Relaxed surfaces of Ca3Ni4B4N3 (I4/mmm)

Miller indices refer to the conventional cell with roughly a = 3.5 Å, c = 25.3 Å. A slab's termination, or an adsorbate's site, needn't be the most stable one. Unless it was free, the lattice is the bulk crystal's, which may come from another functional.

A (001) slab (4 B, 3 Ca, 3 N and 4 Ni atoms), relaxed in r2SCAN:
14
Lattice="3.4884 0 0 0 3.4884 0 0 0 25.403" pbc="T T F"
Ca 0 0 7.521
N 1.744 1.744 7.548
B 1.744 1.744 8.932
Ni 1.744 0 10.14
Ni 0 1.744 10.14
B 0 0 11.276
N 0 0 12.701
Ca 1.744 1.744 12.701
B 0 0 14.127
Ni 1.744 0 15.262
Ni 0 1.744 15.262
B 1.744 1.744 16.471
Ca 0 0 17.881
N 1.744 1.744 17.855
